Relaxed surfaces of Ag2MgSiS4 (Pc)

Miller indices refer to the conventional cell with roughly a = 6.5 Å, b = 6.6 Å, c = 10.3 Å, beta = 128.8°. A slab's termination, or an adsorbate's site, needn't be the most stable one. Unless it was free, the lattice is the bulk crystal's, which may come from another functional.

A (011) slab (12 Ag, 6 Mg, 24 S and 6 Si atoms), relaxed in r2SCAN+rVV10 with the first 16 atoms held:
48
Lattice="6.502 0 0 -0.0583 10.3317 0 0 0 28.6833" pbc="T T F"
Ag 3.29 5.021 12.299
S 0.757 5.172 12.455
Mg 0.036 2.863 12.676
S 4.098 2.642 12.803
Mg 3.258 8.606 13.355
S 0.818 8.446 13.552
Si 0.048 6.502 13.962
S 4.424 6.577 13.978
S 1.203 1.922 14.579
Si 3.328 1.926 14.656
S 3.923 10.26 15.037
Ag 6.412 10.148 15.258
Ag 3.19 5.568 15.948
S 0.701 5.804 15.872
S 4.037 3.2 16.21
Ag 0.069 3.33 16.385
S 0.544 1.252 7.091
Ag 2.839 0.63 7.757
S 4.165 8.884 7.779
S 0.65 4.561 8.212
S 4.307 2.599 8.585
Si 6.479 2.614 8.61
Mg 6.174 9.963 8.699
Mg 2.951 4.536 8.807
S 1.147 8.111 9.285
Si 3.262 8.225 9.569
S 3.952 6.258 10.081
Ag -0.021 5.992 10.23
S 0.543 1.664 10.469
Ag 3.081 1.626 10.682
S 3.906 9.517 11.146
Ag 6.296 8.76 11.343
Ag 3.313 9.258 17.499
S 0.787 9.412 17.489
S 4.115 6.88 17.931
Mg 0.052 7.135 17.901
S 1.009 2.347 18.475
Mg 3.425 2.599 18.541
S 4.584 0.552 19.018
Si 0.213 0.44 19.052
Ag 6.344 4.179 19.646
S 1.216 6.229 19.818
Si 3.383 6.187 19.865
S 3.983 4.187 20.24
Ag 3.099 9.45 20.558
Ag 6.279 8.086 20.961
S 0.829 10.317 20.964
S 4.008 7.355 21.481

A (010) slab (8 Ag, 4 Mg, 16 S and 4 Si atoms), relaxed in r2SCAN+rVV10:
32
Lattice="6.502 0 0 -0.0583 7.8704 0 0 0 25.5364" pbc="T T F"
S 3.792 6.216 6.966
S 3.996 1.829 7.132
Ag 6.02 5.882 7.867
S 1.139 0.033 8.021
Mg 6.209 1.93 7.996
Si 3.297 0.041 8.066
Ag 3.428 4.069 8.276
S 0.823 3.94 8.706
S 4.008 0.028 10.122
Ag 0.003 7.828 10.352
Si 0.057 4.002 10.699
S 4.428 4.027 10.69
Ag 3.164 1.968 11.485
Mg 3.266 6.002 11.489
S 0.815 5.753 11.643
S 0.676 2.199 11.668
S 4.095 1.818 13.893
S 3.898 6.134 13.868
Mg 0.044 2.067 14.048
Ag 6.386 5.903 14.051
S 1.206 0.092 14.847
Si 3.337 0.067 14.837
Ag 3.283 3.893 15.184
S 0.728 3.963 15.414
S 4.103 0.005 16.831
Ag 0.206 0.134 17.26
Si 0.017 3.976 17.47
S 4.361 3.968 17.516
Mg 2.928 5.865 17.541
Ag 2.798 1.946 17.669
S 0.716 5.764 18.404
S 0.571 2.28 18.571

A (011) slab (24 Ag, 12 Mg, 48 S and 12 Si atoms), relaxed in r2SCAN+rVV10 with the first 40 atoms held:
96
Lattice="10.3318 0 0 0.0734 13.0037 0 0 0 29.6964" pbc="T T F"
Ag 5.039 3.183 12.299
Ag 5.076 9.685 12.299
S 5.205 5.716 12.455
S 5.241 12.218 12.455
Mg 2.899 6.45 12.676
Mg 2.936 12.952 12.676
S 2.656 2.389 12.803
S 2.693 8.891 12.803
Mg 8.624 3.196 13.355
Mg 8.661 9.697 13.355
S 8.478 5.636 13.552
S 8.514 12.138 13.552
S 6.589 2.04 13.978
Si 6.538 6.417 13.962
S 6.625 8.542 13.978
Si 6.575 12.919 13.962
S 1.952 5.288 14.579
S 1.989 11.79 14.579
Si 1.944 3.163 14.656
Si 1.981 9.665 14.656
S 10.274 2.521 15.037
S 10.311 9.023 15.037
Ag 10.148 0.033 15.258
Ag 10.185 6.535 15.258
Ag 5.587 3.281 15.948
S 5.837 5.768 15.872
Ag 5.624 9.783 15.948
S 5.874 12.27 15.872
S 3.214 2.447 16.21
S 3.25 8.949 16.21
Ag 3.366 6.415 16.385
Ag 3.403 12.916 16.385
Ag 9.375 3.159 17.398
Ag 9.412 9.661 17.398
S 9.541 5.691 17.554
S 9.578 12.193 17.554
Mg 7.235 6.425 17.775
Mg 7.272 12.927 17.775
S 6.992 2.364 17.902
S 7.029 8.866 17.902
S 0.961 5.754 7.247
S 1.022 12.199 7.256
S 8.54 2.324 7.701
S 8.525 8.952 7.665
Ag 0.445 3.428 7.857
Mg 9.316 0.069 8.177
Mg 9.406 6.832 8.231
S 4.236 5.765 8.278
S 4.265 12.175 8.284
S 2.154 8.584 8.589
S 2.363 2.047 8.697
Si 2.294 6.466 8.747
Si 2.316 12.872 8.72
Mg 4.259 3.464 8.841
Mg 4.159 9.85 8.807
S 7.951 5.285 9.446
Si 8 9.658 9.534
Si 8.011 3.154 9.57
S 7.944 11.798 9.586
S 6.038 2.477 10.068
Ag 5.816 6.489 10.13
S 6.007 8.992 10.061
Ag 5.763 12.984 10.111
Ag 1.418 3.302 10.723
S 1.573 5.819 10.696
Ag 1.404 9.777 10.688
S 1.626 12.299 10.706
S 9.329 2.483 11.119
S 9.31 8.967 11.104
Ag 9.36 6.43 11.273
Ag 9.49 12.924 11.303
Mg 2.615 9.505 18.403
Mg 2.692 3.145 18.496
S 2.503 11.984 18.484
S 2.444 5.575 18.566
Si 0.627 12.87 19.04
S 0.642 1.975 19.069
Si 0.522 6.344 19.124
S 0.587 8.493 19.145
Ag 4.259 0.19 19.616
Si 6.311 3.088 19.821
S 6.364 5.27 19.773
Ag 4.311 6.639 19.772
Si 6.325 9.636 19.803
S 6.381 11.794 19.767
S 4.289 2.542 20.209
S 4.246 9.086 20.193
Ag 9.533 3.461 20.569
Ag 9.476 10.029 20.66
Ag 8.158 0.08 20.951
Ag 8.155 6.695 20.959
Ag 2.51 10.823 21.006
S 0.314 12.176 21.044
S 0.08 5.694 21.055
S 7.484 2.409 21.431
S 7.406 8.985 21.469

A (032) slab (24 Ag, 12 Mg, 48 S and 12 Si atoms), relaxed in r2SCAN+rVV10 with the first 47 atoms held:
96
Lattice="6.502 0 0 -0.1749 27.142 0 0 0 27.8347" pbc="T T F"
Ag 6.412 3.86 11.105
Si -0.01 10.669 11.087
S 4.366 10.741 11.118
Mg -0.081 17.485 11.082
Ag 3.174 19.675 11.117
S 3.982 17.244 11.165
S 0.64 19.795 11.299
S 3.979 7.004 12.675
S 0.643 9.626 12.833
S 3.864 14.159 12.85
S 1.086 16.203 12.774
Mg 3.141 22.998 12.828
Ag 0.01 7.099 12.871
Ag 3.131 9.38 12.863
Si 3.212 16.193 12.851
Mg 0.036 0.49 13.023
Ag 6.353 14.007 13.046
Si -0.068 20.817 13.028
S 0.702 22.804 12.991
S 4.098 0.25 13.106
Ag 3.29 2.681 13.058
S 4.308 20.888 13.058
S 0.757 2.8 13.24
S 3.92 17.152 14.616
S 1.028 26.351 14.715
Mg 3.258 6.004 14.769
Ag -0.048 17.247 14.812
Ag 3.073 19.528 14.803
S 0.584 19.773 14.774
S 3.806 24.307 14.791
Si 3.153 26.341 14.792
S 0.818 5.809 14.932
Si 0.048 3.823 14.969
S 4.424 3.894 14.999
S 4.04 10.398 15.047
Mg -0.022 10.638 14.963
Ag 3.232 12.829 14.999
Ag 6.295 24.155 14.987
S 0.698 12.948 15.181
S 4.037 0.158 16.557
Ag 3.19 2.533 16.744
S 0.701 2.779 16.715
S 3.923 7.312 16.732
Si 3.27 9.346 16.732
S 1.144 9.357 16.656
Mg 3.2 16.152 16.71
Ag 0.069 0.252 16.753
S 3.789 23.873 7.18
S 0.375 26.691 7.324
Mg 5.947 24.575 7.933
Ag 2.692 25.994 7.866
S 3.583 20.821 8.846
S 0.91 22.908 8.802
Si 3.065 22.841 8.905
S 4.297 0.597 9.015
S 0.622 2.566 8.977
Si 6.454 0.569 9.085
S 3.992 6.944 9.145
S 0.585 9.696 9.295
Mg 2.885 2.4 9.633
Ag 5.853 21.118 9.634
Mg 6.152 7.612 9.91
Ag 2.93 9.111 9.854
S 3.767 23.954 10.648
S 1.137 6.002 10.827
S 0.427 26.617 10.825
Si 3.258 6.036 10.913
S 0.61 12.677 10.935
Ag 6.326 23.975 10.9
Ag 2.97 26.378 10.927
S 3.942 4.022 10.991
Mg 2.832 12.474 11.637
Ag 6.271 7.402 16.446
S 0.796 15.937 16.759
S 4.372 14.052 16.924
Si 0.001 13.964 16.966
S 4.004 20.574 16.954
Mg -0.041 20.857 16.957
Ag 3.183 22.969 17.154
S 0.642 23.222 17.178
Ag 6.189 10.913 18.194
Ag 2.915 12.375 18.151
Ag 6.207 17.633 18.192
Mg 2.849 25.844 18.197
S 3.89 10.152 18.56
S 3.828 17.443 18.646
S 0.655 13.12 18.749
Si 3.286 19.489 18.699
S 1.113 19.582 18.677
S 0.624 26.298 18.891
Si -0.053 24.277 18.966
S 4.304 24.207 19.084
Ag 6.246 21.182 20.183
Ag 2.715 22.347 20.234
S 3.971 20.289 20.509
S 0.615 23.43 20.756

A (10-2) slab (12 Ag, 6 Mg, 24 S and 6 Si atoms), relaxed in r2SCAN+rVV10 with the first 16 atoms held:
48
Lattice="6.6934 0 0 0 10.246 0 0 0 28.4497" pbc="T T F"
S 1.279 1.618 12.194
S 5.414 6.741 12.194
Mg 4.574 4.497 12.546
Mg 2.119 9.62 12.546
S 2.222 4.792 13.166
S 4.472 9.915 13.166
Si 1.218 3.015 13.797
Si 5.476 8.138 13.797
S 5.902 3.497 14.318
S 0.791 8.62 14.318
Ag 4.568 1.438 14.932
Ag 2.126 6.561 14.932
S 2.165 2.167 15.507
S 4.528 7.29 15.507
Ag 1.008 0.007 16.255
Ag 5.685 5.13 16.255
S 5.528 2.666 7.143
S 1.166 7.789 7.143
S 2.163 0.661 8.075
S 4.53 5.784 8.075
Mg 4.555 0.787 8.155
Mg 2.138 5.91 8.155
Si 5.443 3.989 8.724
Si 1.25 9.112 8.724
S 0.749 4.435 9.443
S 5.944 9.558 9.443
Ag 2.076 2.343 9.856
Ag 4.617 7.466 9.856
S 4.466 3.164 10.5
S 2.227 8.287 10.5
Ag 5.695 1.078 11.198
Ag 0.998 6.201 11.198
S 5.388 0.685 17.287
S 1.305 5.808 17.287
Mg 2.161 3.526 17.491
Mg 4.533 8.649 17.491
S 4.537 3.855 18.165
S 2.156 8.978 18.165
Si 5.484 2.08 18.893
Si 1.21 7.203 18.893
S 0.891 2.403 19.33
S 5.803 7.526 19.33
Ag 2.642 0.514 19.75
Ag 4.051 5.637 19.75
Ag 1.27 4.479 20.4
Ag 5.423 9.602 20.4
S 4.625 1.57 20.774
S 2.068 6.693 20.774
